Relaxed structures: Pnma GdAlO3(110) on Fm-3m K2Se(111)

1 cell of GdAlO3(110) on 2 of K2Se(111), with [001] along [10-1]; the film is strained by +3.5% and +2.9% in the plane and −1.6% along its normal. The learned potential PET-MAD placed the film on the substrate, for up to three pairs of terminations. DFT then relaxed up to 6 Å on each side of the interface, with the rest of the substrate held and the rest of the film rigid, and the same atoms of each slab alone.

The interface (18 Al, 18 Gd, 20 K, 54 O and 10 Se atoms), relaxed in r2SCAN+rVV10:
120
Lattice="5.3996 0 0 0 9.3523 0 0 0 56" pbc="T T F"
K 2.698 1.564 7.553
K 5.398 6.24 7.553
Se 0 3.121 8.629
Se 2.7 7.797 8.629
K 0.006 0.008 9.76
K 2.705 4.685 9.76
K 0 3.117 11.948
K 2.7 7.794 11.948
Se 0 0 13.05
Se 2.7 4.676 13.05
K 2.7 1.559 14.152
K 0 6.235 14.152
K 0 0 16.357
K 2.7 4.676 16.357
Se 2.7 1.559 17.459
Se 0 6.235 17.459
K 0 3.117 18.561
K 2.7 7.794 18.561
K 2.7 1.559 20.765
K 0 6.235 20.765
Se 0 3.117 21.867
Se 2.7 7.794 21.867
K 5.383 0.018 22.883
K 2.718 4.663 22.96
K 0.061 3.144 25.217
K 2.635 7.82 25.169
Se 5.291 0.114 26.061
Se 2.809 4.604 26.34
K 2.514 1.235 27.491
K 5.307 6.72 27.48
O 2.933 7.118 28.954
Gd 2.642 4.872 29.103
O 0.437 5 29.502
O 1.813 2.697 29.618
Al 0.305 3.352 30.419
Al 2.883 7.884 30.472
O 3.971 4.187 31.015
O 5.095 1.778 31.246
O 4.428 8.259 31.307
O 1.82 9.093 31.253
Gd 0.138 6.212 31.379
Gd 2.808 1.937 31.457
O 2.418 6.437 31.499
O 1.3 3.962 31.822
Al 0.168 0.181 32.198
Al 2.852 4.824 32.47
O 4.332 5.757 33.219
O 1.333 1.299 33.4
O 3.288 3.225 33.433
Gd 2.882 7.896 33.379
O 4.04 0.548 33.45
O 0.59 7.981 33.477
Gd 0.176 3.318 33.663
O 1.658 5.458 33.806
Al 2.863 1.711 34.492
Al 0.169 6.377 34.537
O 4.086 7.386 35.297
Gd 0.11 0.036 35.424
O 5.111 4.759 35.507
O 4.419 2.06 35.598
O 1.718 2.937 35.561
O 2.412 0.239 35.654
Gd 2.81 4.961 35.736
O 1.387 6.964 35.863
Al 0.164 3.286 36.637
Al 2.862 7.963 36.638
O 4.338 8.961 37.411
Gd 2.916 1.615 37.538
O 3.314 6.336 37.621
O 4.007 3.637 37.714
O 1.309 4.513 37.673
O 0.613 1.814 37.769
Gd 0.215 6.536 37.85
O 1.637 8.539 37.978
Al 0.163 0.185 38.753
Al 2.862 4.863 38.752
O 4.086 1.185 39.526
Gd 0.11 3.188 39.653
O 5.111 7.911 39.736
O 4.419 5.212 39.828
O 1.718 6.089 39.79
O 2.412 3.391 39.884
Gd 2.81 8.113 39.965
O 1.387 0.764 40.092
Al 2.862 1.763 40.868
Al 0.164 6.438 40.867
O 4.338 2.761 41.641
Gd 2.916 4.767 41.768
O 3.314 0.136 41.85
O 4.007 6.789 41.943
O 1.309 7.665 41.903
O 0.613 4.966 41.998
Gd 0.215 0.336 42.08
O 1.637 2.338 42.207
Al 0.142 3.338 42.974
Al 2.861 8.026 43.013
O 4.019 4.28 43.65
Gd 0.14 6.41 43.803
O 5.087 1.719 43.991
Gd 2.82 1.849 44.132
O 2.397 6.524 44.079
O 4.408 8.404 44.106
O 1.696 9.212 44.051
O 1.373 3.94 44.306
Al 2.885 4.921 44.988
Al 0.137 0.22 45.285
O 4.454 5.788 45.631
O 3.384 3.326 46.03
Gd 2.883 7.83 46.039
O 3.864 0.633 46.233
O 1.287 1.52 46.161
Gd 0.251 3.563 46.194
O 0.639 7.988 46.291
O 1.782 5.5 46.45
Al 2.829 1.859 47.031
Al 5.361 6.45 47.068
O 3.807 7.025 47.836
O 5.27 4.835 47.984
Gd 3.081 4.821 48.149
O 2.666 2.746 48.482

The strained slab of Pnma GdAlO3(110) alone (18 Al, 18 Gd and 54 O atoms), relaxed in r2SCAN+rVV10:
90
Lattice="5.3996 0 0 0 9.3523 0 0 0 33.6" pbc="T T F"
O 3.055 7.038 7.035
Gd 2.664 4.926 7.352
O 0.446 4.937 7.54
O 1.874 2.711 7.671
Al 0.353 3.318 8.456
Al 2.88 7.898 8.488
O 3.968 4.216 9.092
O 5.108 1.78 9.28
O 1.804 9.076 9.293
Gd 0.084 6.222 9.356
O 4.396 8.275 9.375
Gd 2.824 1.907 9.481
O 2.383 6.401 9.483
O 1.305 3.962 9.867
Al 0.17 0.178 10.252
Al 2.838 4.821 10.544
O 4.323 5.787 11.244
O 1.332 1.305 11.438
Gd 2.882 7.901 11.41
O 4.039 0.557 11.494
O 3.29 3.229 11.476
O 0.591 7.996 11.519
Gd 0.175 3.324 11.705
O 1.662 5.471 11.854
Al 2.86 1.72 12.533
Al 0.166 6.395 12.569
O 4.081 7.4 13.337
Gd 0.105 0.05 13.463
O 5.106 4.773 13.546
O 4.414 2.074 13.638
O 1.713 2.951 13.601
O 2.407 0.254 13.694
Gd 2.805 4.975 13.776
O 1.382 6.979 13.902
Al 0.159 3.3 14.677
Al 2.857 7.978 14.678
O 4.333 8.976 15.451
Gd 2.911 1.629 15.578
O 1.304 4.528 15.713
O 3.309 6.35 15.66
O 0.608 1.828 15.808
O 4.003 3.651 15.753
Gd 0.21 6.551 15.89
O 1.632 8.553 16.018
Al 0.158 0.2 16.792
Al 2.857 4.878 16.792
O 4.081 1.2 17.566
Gd 0.105 3.202 17.693
O 1.713 6.103 17.83
O 5.106 7.925 17.776
O 2.407 3.406 17.924
O 4.414 5.226 17.868
Gd 2.805 8.127 18.005
O 1.382 0.778 18.132
Al 2.857 1.777 18.907
Al 0.159 6.452 18.906
O 4.333 2.776 19.68
Gd 2.911 4.781 19.807
O 3.309 0.15 19.89
O 1.304 7.68 19.943
O 0.608 4.98 20.038
O 4.003 6.803 19.983
Gd 0.21 0.35 20.119
O 1.632 2.353 20.247
Al 0.137 3.353 21.013
Al 2.856 8.04 21.052
O 4.015 4.294 21.689
Gd 0.135 6.424 21.843
O 5.082 1.733 22.031
O 2.392 6.539 22.118
O 4.404 8.418 22.146
O 1.691 9.226 22.09
Gd 2.815 1.863 22.171
O 1.368 3.955 22.346
Al 2.88 4.936 23.028
Al 0.132 0.235 23.325
O 4.449 5.802 23.671
O 3.379 3.341 24.07
Gd 2.878 7.844 24.079
O 1.282 1.534 24.201
Gd 0.247 3.577 24.233
O 3.859 0.647 24.273
O 0.634 8.002 24.331
O 1.777 5.515 24.489
Al 2.824 1.874 25.071
Al 5.356 6.465 25.108
O 3.802 7.04 25.876
O 5.265 4.849 26.024
Gd 3.076 4.836 26.189
O 2.661 2.76 26.521

The interface (18 Al, 18 Gd, 20 K, 54 O and 10 Se atoms), relaxed in r2SCAN+rVV10:
120
Lattice="5.3996 0 0 0 9.3523 0 0 0 53.76" pbc="T T F"
K 2.698 1.564 6.577
K 5.398 6.24 6.577
Se 0 3.121 7.653
Se 2.7 7.797 7.653
K 0.006 0.008 8.784
K 2.705 4.685 8.784
K 0 3.117 10.972
K 2.7 7.794 10.972
Se 0 0 12.075
Se 2.7 4.676 12.075
K 2.7 1.559 13.177
K 0 6.235 13.177
K 0 0 15.381
K 2.7 4.676 15.381
Se 2.7 1.559 16.483
Se 0 6.235 16.483
K 0 3.117 17.585
K 2.7 7.794 17.585
K 2.7 1.559 19.79
K 0 6.235 19.79
Se 0 3.117 20.892
Se 2.7 7.794 20.892
K 2.713 4.687 21.92
K 5.385 9.337 22.003
K 0.037 3.102 24.144
K 2.663 7.794 24.289
Se 2.807 4.678 25.117
Se 5.302 9.34 25.379
K 0.153 6.014 26.279
K 2.52 1.742 26.392
Gd 5.206 9.299 28.263
O 0.867 2.029 28.414
O 2.965 9.241 28.358
O 0.79 7.292 28.473
Al 2.332 7.858 29.323
Al 5.315 2.941 29.542
O 4.053 4.131 29.893
O 4.68 1.444 30.318
Gd 2.419 1.529 30.309
Gd 5.344 6.162 30.314
O 2.229 6.269 30.382
O 4.068 8.062 30.368
O 1.336 8.926 30.427
O 1.2 3.633 30.566
Al 2.669 4.612 31.262
Al 5.184 9.294 31.395
O 4.037 5.568 32.18
O 3.047 2.994 32.283
Gd 2.614 7.603 32.306
O 0.973 1.147 32.427
O 3.695 0.297 32.481
O 0.281 7.758 32.481
Gd 5.333 3.208 32.614
O 1.337 5.232 32.668
Al 2.576 1.525 33.44
Al 5.266 6.189 33.497
O 3.799 7.208 34.259
Gd 5.223 9.21 34.386
O 1.43 2.759 34.523
O 4.824 4.581 34.468
O 2.124 0.062 34.616
O 4.131 1.882 34.56
Gd 2.523 4.783 34.698
O 1.1 6.787 34.824
Al 5.276 3.108 35.599
Al 2.575 7.785 35.6
O 4.05 8.784 36.373
Gd 2.629 1.437 36.5
O 1.022 4.335 36.635
O 3.026 6.158 36.583
O 0.326 1.636 36.73
O 3.72 3.459 36.675
Gd 5.327 6.358 36.812
O 1.349 8.361 36.94
Al 5.275 0.007 37.714
Al 2.575 4.685 37.714
O 3.799 1.007 38.488
Gd 5.223 3.01 38.615
O 4.824 7.733 38.698
O 2.124 3.213 38.846
O 4.131 5.034 38.79
O 1.43 5.911 38.752
Gd 2.523 7.935 38.927
O 1.1 0.586 39.054
Al 2.575 1.585 39.829
Al 5.276 6.26 39.828
O 4.05 2.583 40.602
Gd 2.629 4.589 40.729
O 3.026 9.31 40.812
O 3.72 6.611 40.905
O 1.022 7.487 40.865
Gd 5.327 0.158 41.041
O 0.326 4.788 40.96
O 1.349 2.16 41.169
Al 5.25 3.16 41.945
Al 2.561 7.863 41.992
O 3.728 4.159 42.709
Gd 5.201 6.133 42.768
O 4.785 1.558 42.877
O 1.442 9.12 42.902
O 4.191 8.183 43.027
Gd 2.495 1.784 43.15
O 2.071 6.397 43.176
O 1.029 3.807 43.309
Al 5.343 0.101 43.982
Al 2.49 4.772 44.156
O 4.037 5.741 44.829
O 3.784 0.421 45.038
O 1.002 1.355 45.01
O 2.96 3.119 45.044
Gd 2.791 7.797 45.124
O 0.571 8.009 45.145
Gd 5.248 3.295 45.246
O 1.174 5.292 45.59
Al 5.299 6.492 45.879
Al 2.88 1.59 46.15
Gd 0.02 0.151 46.937
O 4.444 2.108 46.95
O 4.284 7.449 46.927
O 2.104 0.41 47.202

The strained slab of Pnma GdAlO3(110) alone (18 Al, 18 Gd and 54 O atoms), relaxed in r2SCAN+rVV10:
90
Lattice="5.3996 0 0 0 9.3523 0 0 0 32" pbc="T T F"
O 2.99 9.184 6.617
O 0.832 1.99 6.727
Gd 5.161 9.294 6.734
O 0.762 7.325 6.756
Al 2.304 7.854 7.588
Al 5.278 2.94 7.82
O 3.997 4.107 8.158
Gd 2.392 1.576 8.531
Gd 5.329 6.132 8.521
O 4.652 1.433 8.612
O 2.224 6.287 8.654
O 4.105 8.078 8.66
O 1.332 8.961 8.697
O 1.153 3.672 8.841
Al 2.658 4.624 9.55
Al 5.195 9.306 9.724
O 4.061 5.582 10.439
O 3.036 3.007 10.553
Gd 2.623 7.616 10.588
O 0.968 1.171 10.709
O 3.703 0.3 10.791
O 0.303 7.791 10.786
Gd 5.33 3.233 10.91
O 1.361 5.25 10.96
Al 2.576 1.54 11.72
Al 5.276 6.214 11.774
O 3.799 7.23 12.546
Gd 5.223 9.232 12.673
O 4.131 1.904 12.848
O 1.43 2.781 12.811
O 4.824 4.603 12.756
O 2.124 0.084 12.904
Gd 2.523 4.805 12.986
O 1.099 6.809 13.112
Al 5.276 3.13 13.886
Al 2.574 7.808 13.888
O 4.05 8.806 14.661
Gd 2.629 1.459 14.788
O 1.021 4.358 14.923
O 3.026 6.18 14.87
O 0.326 1.658 15.018
O 3.72 3.481 14.963
Gd 5.327 6.381 15.1
O 1.349 8.383 15.227
Al 5.275 0.03 16.002
Al 2.575 4.708 16.002
O 3.799 1.03 16.776
Gd 5.223 3.032 16.903
O 1.43 5.933 17.04
O 4.824 7.755 16.986
O 2.124 3.236 17.133
O 4.131 5.056 17.078
Gd 2.523 7.957 17.215
O 1.099 0.609 17.342
Al 2.574 1.607 18.117
Al 5.276 6.282 18.116
O 4.05 2.606 18.89
Gd 2.629 4.611 19.017
O 3.026 9.332 19.1
O 0.326 4.81 19.248
O 3.72 6.633 19.193
O 1.021 7.51 19.153
Gd 5.327 0.18 19.329
O 1.349 2.183 19.457
Al 5.25 3.182 20.233
Al 2.561 7.885 20.28
O 3.727 4.181 20.997
Gd 5.201 6.156 21.056
O 4.785 1.581 21.165
O 1.442 9.142 21.189
O 4.191 8.206 21.315
Gd 2.495 1.806 21.437
O 2.071 6.42 21.464
O 1.029 3.83 21.596
Al 5.343 0.123 22.269
Al 2.49 4.795 22.444
O 4.037 5.763 23.116
O 3.784 0.443 23.326
O 1.002 1.377 23.298
O 2.96 3.141 23.332
Gd 2.791 7.819 23.412
O 0.571 8.031 23.433
Gd 5.248 3.317 23.534
O 1.174 5.314 23.878
Al 5.299 6.515 24.167
Al 2.88 1.612 24.438
Gd 0.02 0.173 25.225
O 4.444 2.13 25.238
O 4.284 7.472 25.214
O 2.104 0.432 25.49
